Relaxed structures from a DFT study of the aqueous equilibrium [WO(C2O4)(OH)2(H2O)] ⇌ [WO2(C2O4)(OH)(H2O)]⁻ + H⁺; ligand, in any protonation state: oxalate

They can include metastable forms and fragments. Learned potentials proposed many of the starting structures.

A dissolved species (2 C, 4 H, 8 O and 1 W atoms, singlet), relaxed in B3LYP-D4 in a continuum of water:
15
pbc="F F F"
W -1.055 -0.257 -0.291
O -0.43 1.049 1.15
C 0.476 0.71 2.03
O 0.899 1.41 2.924
C 0.963 -0.746 1.792
O 0.355 -1.279 0.759
O 1.793 -1.292 2.483
O -2.466 -0.838 0.463
O 0.922 0.553 -1.282
O -0.913 -1.56 -1.636
O -1.771 1.209 -1.21
H 1.72 0.014 -1.151
H 0.882 0.745 -2.234
H -0.124 -1.653 -2.199
H -1.252 1.935 -1.599

A dissolved species (2 C, 6 H, 9 O and 1 W atoms, singlet), relaxed in B3LYP-D4 in a continuum of water:
18
pbc="F F F"
W 0.718 1.181 -1.078
O -3.447 0.408 1.15
C -2.599 -0.379 1.501
O -2.812 -1.305 2.419
C -1.159 -0.398 0.92
O -0.934 0.491 0.038
O -0.377 -1.25 1.351
O -0.033 -0.001 -2.369
O 0.018 2.65 -1.605
O 2.387 1.374 -1.942
O 1.315 1.714 0.646
O 1.693 -0.819 -0.316
H -1.994 -1.83 2.547
H -0.203 -0.941 -2.197
H 3.082 0.703 -1.833
H 1.463 1.107 1.389
H 1.089 -1.195 0.373
H 1.793 -1.51 -0.993

A dissolved species (2 C, 2 H, 7 O and 1 W atoms, singlet), relaxed in B3LYP-D4 in a continuum of water:
12
pbc="F F F"
W 0.243 1.059 -0.043
O -0.287 -0.355 1.294
C -0.087 -1.636 1.067
O -0.349 -2.536 1.828
C 0.542 -1.846 -0.334
O 0.72 -0.689 -0.935
O 0.822 -2.929 -0.789
O 1.71 1.67 0.542
O 0.146 1.757 -1.769
O -1.028 2.141 0.788
H -1.982 1.942 0.817
H -0.449 1.423 -2.465

A dissolved species (2 C, 4 H, 8 O and 1 W atoms, singlet), relaxed in B3LYP-D4 in a continuum of water:
15
pbc="F F F"
W -0.133 -0.214 1.091
O 0.128 -1.437 -0.511
C -0.637 -1.351 -1.573
O -0.562 -2.052 -2.557
C -1.681 -0.212 -1.413
O -1.549 0.381 -0.255
O -2.498 0.061 -2.265
O -1.106 -1.21 2.072
O 1.171 1.15 -0.309
O -0.376 1.423 1.966
O 1.545 -0.778 1.718
H 1.764 1.781 0.133
H -0.16 2.299 1.602
H 2.381 -0.539 1.28
H 1.713 0.698 -0.978

A dissolved species (2 C, 4 H, 8 O and 1 W atoms, singlet), relaxed in B3LYP-D4 in a continuum of water:
15
pbc="F F F"
W 0.974 -1.039 -0.233
O -1.062 -0.45 -0.635
C -1.794 0.131 0.242
O -2.957 0.488 0.162
C -0.997 0.361 1.546
O 0.179 -0.018 1.572
O -1.557 0.926 2.559
O 2.554 -0.717 0.401
O 1.075 1.169 -0.923
O 0.56 -2.601 0.376
O 1.242 -1.479 -2.054
H -2.49 1.156 2.359
H 0.525 1.443 -1.676
H 1.967 1.517 -1.088
H 1.781 -0.888 -2.607

A dissolved species (2 C, 6 H, 9 O and 1 W atoms, singlet), relaxed in B3LYP-D4 in a continuum of water:
18
pbc="F F F"
W 1.704 -0.216 -0.292
O -2.691 1.407 2.056
C -1.803 1.308 1.244
O -1.97 1.345 -0.074
C -0.32 1.113 1.663
O 0.534 1.118 0.685
O -0.058 1.002 2.844
O -0.015 0.183 -1.746
O 2.6 -0.815 1.061
O 2.712 0.998 -0.997
O 1.983 -1.689 -1.481
O -0.046 -1.542 0.541
H -2.915 1.457 -0.3
H -0.329 -0.56 -2.287
H -0.802 0.584 -1.321
H 1.929 -1.542 -2.44
H -0.759 -1.766 -0.081
H 0.247 -2.385 0.926

A dissolved species with 12 outer waters (2 C, 28 H, 20 O and 1 W atoms, singlet), relaxed in B3LYP-D4 in a continuum of water:
51
pbc="F F F"
W -0.408 -1.012 2.632
O -0.875 -1.735 0.732
C -1.807 -1.181 0.021
O -2.169 -1.536 -1.09
C -2.444 0.035 0.742
O -1.904 0.243 1.903
O -3.345 0.684 0.243
O -1.48 -2.123 3.408
O 0.829 0.371 1.375
O -0.155 0.245 3.944
O 1.137 -2.014 2.643
H 0.597 1.339 1.32
H -0.24 1.282 3.922
H 2.063 -1.809 2.222
H 1.123 0.092 0.466
O 1.549 -0.348 -1.098
H 2.44 -0.119 -1.4
H 1.488 -1.339 -1.119
O -4.007 -2.621 2.054
H -4.446 -1.757 2.037
H -3.175 -2.457 2.537
O 3.579 -3.705 -0.023
H 4.205 -3.628 -0.759
H 2.686 -3.56 -0.423
O 1.092 -3.007 -0.876
H 0.506 -3.271 -1.627
H 0.463 -2.783 -0.162
O -0.898 -3.445 -2.701
H -1.408 -2.786 -2.179
H -0.772 -3.032 -3.57
O -0.454 2.744 3.811
H -0.223 2.948 2.867
H 0.18 3.241 4.351
O -0.39 4.805 -2.936
H 0.484 5.18 -2.753
H -0.221 4.035 -3.535
O -0.15 2.512 -4.436
H -0.287 1.833 -3.733
H 0.72 2.314 -4.815
O -0.616 0.821 -2.318
H -1.302 0.134 -2.333
H 0.174 0.389 -1.91
O 3.423 -1.59 1.641
H 3.569 -2.342 1.003
H 3.376 -0.792 1.091
O -1.314 3.12 -0.916
H -0.998 3.8 -1.556
H -1.126 2.266 -1.37
O 0.249 2.969 1.216
H -0.351 3.086 0.419
H 1.036 3.506 1.039

A dissolved species with 12 outer waters (2 C, 28 H, 20 O and 1 W atoms, singlet), relaxed in B3LYP-D4 in a continuum of water:
51
pbc="F F F"
W -1.045 -0.913 -0.191
O -1.149 -2.243 -1.749
C -1.952 -2.044 -2.755
O -2.029 -2.738 -3.751
C -2.837 -0.78 -2.551
O -2.569 -0.189 -1.423
O -3.663 -0.427 -3.368
O -2.087 -1.742 0.886
O 0.126 0.091 -1.906
O -0.945 0.754 0.559
O 0.635 -1.57 0.333
H 0.522 0.954 -1.67
H -0.266 1.486 0.215
H 1.384 -0.887 0.513
H 0.839 -0.459 -2.343
O 0.836 2.257 -0.319
H 0.792 3.218 -0.05
H 1.601 1.835 0.126
O 0.127 -1.282 4.303
H -0.828 -1.119 4.268
H 0.278 -2.043 3.687
O -2.029 4.003 1.278
H -2.379 3.471 0.527
H -1.782 3.343 1.964
O 0.58 -3.312 2.517
H 0.635 -2.773 1.698
H 1.46 -3.703 2.62
O 0.4 4.789 0.372
H 0.918 5.124 1.119
H -0.501 4.588 0.746
O 2.107 -3.415 -1.199
H 2.963 -3.549 -0.765
H 1.578 -2.893 -0.561
O 0.59 -3.049 -5.021
H -0.306 -3.081 -4.639
H 1.089 -2.481 -4.395
O 2.327 0.261 0.949
H 2.053 0.499 1.879
H 3.263 0.014 0.994
O -3.066 2.637 -0.962
H -2.729 3.068 -1.762
H -2.896 1.685 -1.107
O 1.342 0.935 3.36
H 0.939 0.107 3.74
H 1.981 1.242 4.022
O -1.324 1.928 3.066
H -1.413 1.351 2.283
H -0.378 1.815 3.293
O 1.917 -1.485 -3.087
H 2.122 -2.195 -2.424
H 2.767 -1.082 -3.32

A dissolved species (2 C, 3 H, 8 O and 1 W atoms, charge -1, singlet), relaxed in B3LYP-D4 in a continuum of water:
14
pbc="F F F"
W 1.048 -0.086 -0.692
O -0.897 -0.269 -1.394
C -1.873 0.459 -0.936
O -3.024 0.425 -1.334
C -1.413 1.409 0.207
O -0.156 1.279 0.469
O -2.196 2.173 0.757
O 1.45 -1.646 -1.355
O 1.605 1.057 -1.865
O 0.086 -1.403 1.03
O 2.405 0.215 0.627
H 0.535 -2.249 1.195
H -0.028 -0.985 1.9
H 2.459 -0.38 1.392

A dissolved species (2 C, 1 H, 7 O and 1 W atoms, charge -1, singlet), relaxed in B3LYP-D4 in a continuum of water:
11
pbc="F F F"
W 1.108 -0.288 0.588
O -2.154 1.186 -1.537
C -1.371 0.589 -0.822
O -0.113 0.883 -0.653
C -1.784 -0.65 0.015
O -0.776 -1.117 0.696
O -2.913 -1.103 0.014
O 1.311 -0.303 2.307
O 1.861 -1.697 -0.075
O 2.359 1.101 0.193
H 2.473 1.398 -0.725

A dissolved species (2 C, 3 H, 8 O and 1 W atoms, charge -1, singlet), relaxed in B3LYP-D4 in a continuum of water:
14
pbc="F F F"
W -0.166 -1.053 -0.671
O -1.152 -0.556 1.08
C -0.593 0.158 2.013
O -1.109 0.454 3.077
C 0.845 0.613 1.628
O 1.189 0.194 0.457
O 1.525 1.287 2.389
O 0.416 -2.581 -0.102
O -1.639 -1.415 -1.524
O -0.848 1.198 -1.118
O 1.017 -0.718 -2.139
H -1.333 1.288 -1.955
H -0.125 1.845 -1.163
H 1.974 -0.715 -1.973

A dissolved species (2 C, 5 H, 9 O and 1 W atoms, charge -1, singlet), relaxed in B3LYP-D4 in a continuum of water:
17
pbc="F F F"
W 0.28 1.096 -0.806
O -1.138 -0.322 -0.561
C -1.94 -0.887 0.304
O -2.65 -1.838 0.003
C -1.979 -0.323 1.749
O -0.894 -0.361 2.399
O -3.084 0.077 2.157
O -0.283 1.67 -2.343
O -0.347 2.23 0.34
O 1.194 -0.051 0.941
O 2.107 1.652 -0.992
O 1.14 -0.797 -1.877
H 1.647 -0.882 0.725
H 0.445 -0.277 1.59
H 2.676 1.583 -0.207
H 0.728 -1.643 -1.633
H 2.099 -0.926 -1.788

A dissolved species (2 C, 3 H, 8 O and 1 W atoms, charge -1, singlet), relaxed in B3LYP-D4 in a continuum of water:
14
pbc="F F F"
W 1.075 0.35 0.219
O 0.038 0.325 -1.608
C -1.156 -0.171 -1.717
O -1.809 -0.213 -2.75
C -1.712 -0.73 -0.371
O -0.885 -0.586 0.601
O -2.827 -1.239 -0.316
O 0.089 1.932 0.646
O 1.576 0.133 2.055
O 2.422 1.118 -0.529
O 1.567 -1.463 -0.102
H -0.789 1.883 1.058
H 1.427 0.865 2.675
H 0.985 -2.203 0.139

A dissolved species with 12 outer waters (2 C, 27 H, 20 O and 1 W atoms, charge -1, singlet), relaxed in B3LYP-D4 in a continuum of water:
50
pbc="F F F"
W -1.038 -0.82 -0.865
O -2.146 -0.137 0.746
C -1.595 0.316 1.828
O -2.201 0.66 2.832
C -0.048 0.381 1.722
O 0.379 -0.113 0.615
O 0.648 0.867 2.607
O -1.055 -2.469 -0.332
O -2.367 -0.749 -1.999
O -0.957 1.447 -1.228
O 0.497 -0.869 -2.004
H -1.055 1.686 -2.195
H -0.215 2.011 -0.868
H 1.322 -0.319 -1.808
O 0.882 -1.413 5.167
H 1.702 -0.915 5.031
H 0.182 -0.721 5.264
O -1.149 0.439 5.418
H -0.814 1.295 5.726
H -1.467 0.607 4.504
O -3.17 2.778 -0.068
H -2.416 2.287 -0.462
H -3.197 3.612 -0.56
O 2.718 0.449 -1.556
H 2.766 1.227 -2.132
H 2.787 0.808 -0.642
O -4.115 -2.915 -2.226
H -4.915 -2.557 -2.636
H -3.51 -2.144 -2.157
O 2.839 1.603 0.987
H 2.251 1.286 1.708
H 3.618 1.988 1.416
O -0.109 -0.339 -4.648
H 0.724 -0.247 -5.134
H 0.155 -0.604 -3.736
O -1.178 2.032 -3.817
H -2.109 2.067 -4.083
H -0.821 1.201 -4.225
O 0.897 3.122 -0.282
H 1.285 3.632 -1.008
H 1.658 2.669 0.151
O 2.342 -2.128 0.944
H 2.247 -2.62 0.099
H 1.826 -1.313 0.791
O 0.373 -2.927 2.851
H 1.07 -2.698 2.2
H 0.573 -2.38 3.642
O 1.88 -3.295 -1.583
H 2.665 -3.272 -2.151
H 1.36 -2.504 -1.845

A dissolved species with 12 outer waters (2 C, 27 H, 20 O and 1 W atoms, charge -1, singlet), relaxed in B3LYP-D4 in a continuum of water:
50
pbc="F F F"
W 0.08 -0.151 1.019
O 0.082 0.172 3.048
C 1.157 0.543 3.686
O 1.217 0.789 4.876
C 2.393 0.628 2.747
O 2.12 0.27 1.548
O 3.49 1 3.157
O 0.275 -1.882 1.166
O -1.661 0.048 0.839
O 0.177 2.128 1.207
O 0.7 0.149 -0.735
H -0.709 2.502 1.431
H 0.532 2.631 0.412
H 1.606 0.529 -0.935
O -3.523 -1.854 -0.087
H -2.858 -1.26 0.322
H -3.115 -2.754 -0.087
O -2.61 1.527 -1.443
H -2.242 1.131 -0.629
H -2.902 0.744 -1.962
O -0.632 2.759 -2.832
H -0.228 2.082 -3.396
H -1.35 2.282 -2.337
O 3.036 1.32 -1.222
H 3.488 1.167 -2.065
H 3.74 1.311 -0.521
O -2.373 -4.36 -0.228
H -2.82 -4.899 -0.898
H -1.498 -4.117 -0.63
O 1.932 -2.762 3.314
H 2.592 -3.362 2.936
H 1.387 -2.486 2.55
O -0.453 -1.338 -2.828
H -0.091 -0.72 -2.159
H -1.425 -1.195 -2.809
O 4.945 1.434 0.741
H 5.624 0.747 0.653
H 4.518 1.255 1.609
O 0.044 -3.495 -1.149
H -0.143 -2.787 -1.813
H 0.242 -2.993 -0.331
O 1.193 3.398 -0.882
H 0.548 3.206 -1.609
H 1.938 2.783 -1.058
O -3.202 -0.921 -2.591
H -3.418 -1.339 -1.713
H -3.91 -1.173 -3.201
O -2.422 2.579 1.935
H -2.985 3.081 1.327
H -2.487 1.653 1.628
